Relaxed surfaces of KAuHg3 (Cmcm)

Miller indices refer to the conventional cell with roughly a = 7.1 Å, b = 12.3 Å, c = 6.9 Å. A slab's termination, or an adsorbate's site, needn't be the most stable one. Unless it was free, the lattice is the bulk crystal's, which may come from another functional.

A (110) slab with H added as an adsorbate (4 Au, 1 H, 12 Hg and 4 K atoms), relaxed in r2SCAN with the first 14 atoms held:
21
Lattice="0 6.7487 0 -6.9927 0 0 0 0 25.9291" pbc="T T F"
Hg -4.624 5.062 6.816
Hg -2.311 0.166 7.12
Hg -2.311 3.209 7.12
K -5.934 1.687 7.264
Au -0.204 5.062 7.834
Au -3.307 1.687 9.549
Hg -1.029 3.404 10.018
Hg -1.029 6.719 10.018
K -4.509 5.062 10.429
Hg -5.722 1.687 10.899
Hg -1.271 5.062 12.53
K -2.484 1.687 13.001
Hg -5.963 0.03 13.411
Hg -5.963 3.344 13.411
Au -3.734 5.08 13.714
Au -6.171 1.645 15.697
Hg -3.742 3.295 16.062
K -0.55 4.739 16.25
Hg -4.319 6.271 16.355
Hg -1.813 1.089 16.578
H -6.205 2.474 17.12

A (110) slab (4 Au, 12 Hg and 4 K atoms), relaxed in r2SCAN with the first 14 atoms held:
20
Lattice="0 6.7487 0 -6.9927 0 0 0 0 25.9291" pbc="T T F"
Hg -4.624 5.062 6.816
Hg -2.311 0.166 7.12
Hg -2.311 3.209 7.12
K -5.934 1.687 7.264
Au -0.204 5.062 7.834
Au -3.307 1.687 9.549
Hg -1.029 3.404 10.018
Hg -1.029 6.719 10.018
K -4.509 5.062 10.429
Hg -5.722 1.687 10.899
Hg -1.271 5.062 12.53
K -2.484 1.687 13.001
Hg -5.963 0.03 13.411
Hg -5.963 3.344 13.411
Au -3.69 5.065 13.886
Au -6.793 1.685 15.591
K -1.042 5.054 16.171
Hg -4.633 3.51 16.289
Hg -4.637 6.602 16.294
Hg -2.323 1.677 16.747

A (110) slab with CO added as an adsorbate (4 Au, 1 C, 12 Hg, 4 K and 1 O atoms), relaxed in r2SCAN with the first 14 atoms held:
22
Lattice="0 6.7487 0 -6.9927 0 0 0 0 25.9291" pbc="T T F"
Hg -4.624 5.062 6.816
Hg -2.311 0.166 7.12
Hg -2.311 3.209 7.12
K -5.934 1.687 7.264
Au -0.204 5.062 7.834
Au -3.307 1.687 9.549
Hg -1.029 3.404 10.018
Hg -1.029 6.719 10.018
K -4.509 5.062 10.429
Hg -5.722 1.687 10.899
Hg -1.271 5.062 12.53
K -2.484 1.687 13.001
Hg -5.963 0.03 13.411
Hg -5.963 3.344 13.411
Au -3.69 5.06 13.882
Au -6.8 1.689 15.589
K -1.032 5.064 16.176
Hg -4.621 3.5 16.277
Hg -4.617 6.63 16.266
Hg -2.283 1.692 16.844
C -2.584 5.13 18.812
O -3.191 5.155 19.762

A (110) slab (4 Au, 12 Hg and 4 K atoms), relaxed in r2SCAN:
20
Lattice="6.9927 0 0 0 6.7487 0 0 0 25.9291" pbc="T T F"
Hg 2.378 5.062 8.072
Hg 4.691 0.164 8.375
Hg 4.691 3.21 8.375
K 1.066 1.687 8.517
Au 6.798 5.062 9.083
Au 3.693 1.687 10.798
Hg 5.985 3.394 11.265
Hg 5.985 6.73 11.265
K 2.495 5.062 11.678
Hg 1.29 1.687 12.165
Hg 5.703 5.062 13.764
K 4.498 1.687 14.251
Hg 1.008 0.019 14.664
Hg 1.008 3.355 14.664
Au 3.299 5.062 15.131
Au 0.195 1.687 16.846
K 5.926 5.062 17.412
Hg 2.302 3.539 17.554
Hg 2.302 6.584 17.554
Hg 4.614 1.687 17.857

A (110) slab with O added as an adsorbate (4 Au, 12 Hg, 4 K and 1 O atoms), relaxed in r2SCAN with the first 10 atoms held:
21
Lattice="0 6.7487 0 -6.9927 0 0 0 0 25.9291" pbc="T T F"
Hg -4.614 5.062 6.822
Hg -2.302 0.164 7.125
Hg -2.302 3.21 7.125
K -5.926 1.687 7.267
Au -0.195 5.062 7.833
Au -3.299 1.687 9.548
Hg -1.008 3.394 10.015
Hg -1.008 6.73 10.015
K -4.498 5.062 10.428
Hg -5.703 1.687 10.915
Hg -1.184 5.062 12.497
K -2.441 1.617 13.078
Hg -5.838 6.708 13.412
Hg -6.112 3.256 13.475
Au -3.653 4.857 13.716
Au -6.594 1.638 15.683
Hg -4.441 3.309 16.01
K -1.014 4.771 16.351
Hg -4.528 6.253 16.404
O -0.712 0.407 16.879
Hg -2.478 1.626 16.918

A (110) slab with O2H added as an adsorbate (4 Au, 1 H, 12 Hg, 4 K and 2 O atoms), relaxed in r2SCAN with the first 10 atoms held:
23
Lattice="0 6.7487 0 -6.9927 0 0 0 0 25.9291" pbc="T T F"
Hg -4.614 5.062 6.822
Hg -2.302 0.164 7.125
Hg -2.302 3.21 7.125
K -5.926 1.687 7.267
Au -0.195 5.062 7.833
Au -3.299 1.687 9.548
Hg -1.008 3.394 10.015
Hg -1.008 6.73 10.015
K -4.498 5.062 10.428
Hg -5.703 1.687 10.915
Hg -1.363 5.038 12.458
K -2.558 1.68 13.15
Hg -6.06 3.393 13.449
Hg -6.068 6.696 13.358
Au -3.724 5.042 13.882
Au -6.279 1.589 15.619
Hg -4.217 3.317 16.338
K -0.946 5.168 16.3
Hg -4.659 6.243 16.433
Hg -1.739 1.926 16.753
O -2.646 6.643 17.712
O -1.973 5.68 18.595
H -2.425 5.845 19.429
